Relaxed structures: P42/mnm CrO2(101) on Fm-3m Cu(111)

1 cell of CrO2(101) on 4 of Cu(111), with [010] along [1-21]; the film is strained by −0.8% and −4.5% in the plane and +2.9% along its normal. The learned potential PET-MAD placed the film on the substrate, for up to three pairs of terminations. DFT then relaxed up to 6 Å on each side of the interface, with the rest of the substrate held and the rest of the film rigid, and the same atoms of each slab alone.

The interface (10 Cr, 24 Cu and 20 O atoms), relaxed in r2SCAN+rVV10:
54
Lattice="0 4.3716 0 -5.0479 0 0 0 0 38.4" pbc="T T F"
Cu -3.785 0.724 7.493
Cu -1.261 0.724 7.493
Cu -5.047 2.909 7.493
Cu -2.523 2.909 7.493
Cu -2.524 1.452 9.52
Cu 0 1.452 9.52
Cu -3.786 3.638 9.52
Cu -1.262 3.638 9.52
Cu -5.043 0.002 11.553
Cu -2.519 0.002 11.553
Cu -3.781 2.188 11.553
Cu -1.257 2.188 11.553
Cu -3.775 0.72 13.61
Cu -1.254 0.731 13.605
Cu -5.043 2.922 13.608
Cu -2.527 2.915 13.613
Cu -5.013 1.452 15.635
Cu -2.515 1.442 15.662
Cu -3.785 3.623 15.716
Cu -1.281 3.65 15.661
Cu -1.183 2.194 17.609
Cu -0.042 4.347 17.664
Cu -2.534 0 17.777
Cu -3.724 2.24 17.769
O -0.552 0.828 19.343
O -3.061 1.234 19.325
Cr -1.632 2.063 20.312
Cr -4.163 4.359 20.282
O -0.123 2.966 20.94
O -2.642 3.451 20.923
O -4.025 0.782 21.929
O -1.5 1.253 21.935
Cr -0.015 2.133 22.695
Cr -2.546 4.274 22.694
O -3.562 2.947 23.436
O -1.034 3.462 23.436
O -2.465 0.765 24.398
O -4.987 1.266 24.395
Cr -3.486 2.109 25.153
Cr -0.962 4.295 25.153
O -2.025 2.971 25.91
O -4.549 3.432 25.91
O -0.887 0.786 26.897
O -3.411 1.246 26.897
Cr -1.95 2.109 27.653
Cr -4.474 4.295 27.653
O -0.489 2.971 28.41
O -3.013 3.432 28.41
O -4.399 0.786 29.397
O -1.875 1.246 29.397
Cr -0.414 2.109 30.154
Cr -2.938 4.295 30.154
O -4.001 2.971 30.911
O -1.477 3.432 30.911

The strained slab of P42/mnm CrO2(101) alone (10 Cr and 20 O atoms), relaxed in r2SCAN+rVV10:
30
Lattice="0 4.3716 0 -5.0479 0 0 0 0 25.6" pbc="T T F"
O -0.636 0.721 7.181
O -3.159 1.193 7.18
Cr -4.233 0.014 7.954
Cr -1.709 1.902 7.954
O -0.165 2.898 8.585
O -2.688 3.39 8.584
O -4.127 0.695 9.618
O -1.602 1.22 9.618
Cr -0.092 2.09 10.337
Cr -2.616 4.197 10.337
O -3.627 2.877 11.085
O -1.103 3.41 11.085
O -2.55 0.696 12.052
O -0.026 1.22 12.051
Cr -3.562 2.051 12.8
Cr -1.038 4.237 12.8
O -2.101 2.914 13.557
O -4.625 3.374 13.557
O -0.963 0.728 14.544
O -3.487 1.188 14.544
Cr -2.026 2.051 15.301
Cr -4.55 4.237 15.301
O -0.565 2.914 16.057
O -3.089 3.374 16.057
O -4.475 0.728 17.044
O -1.951 1.188 17.044
Cr -0.49 2.051 17.801
Cr -3.014 4.237 17.801
O -4.077 2.914 18.558
O -1.553 3.374 18.558
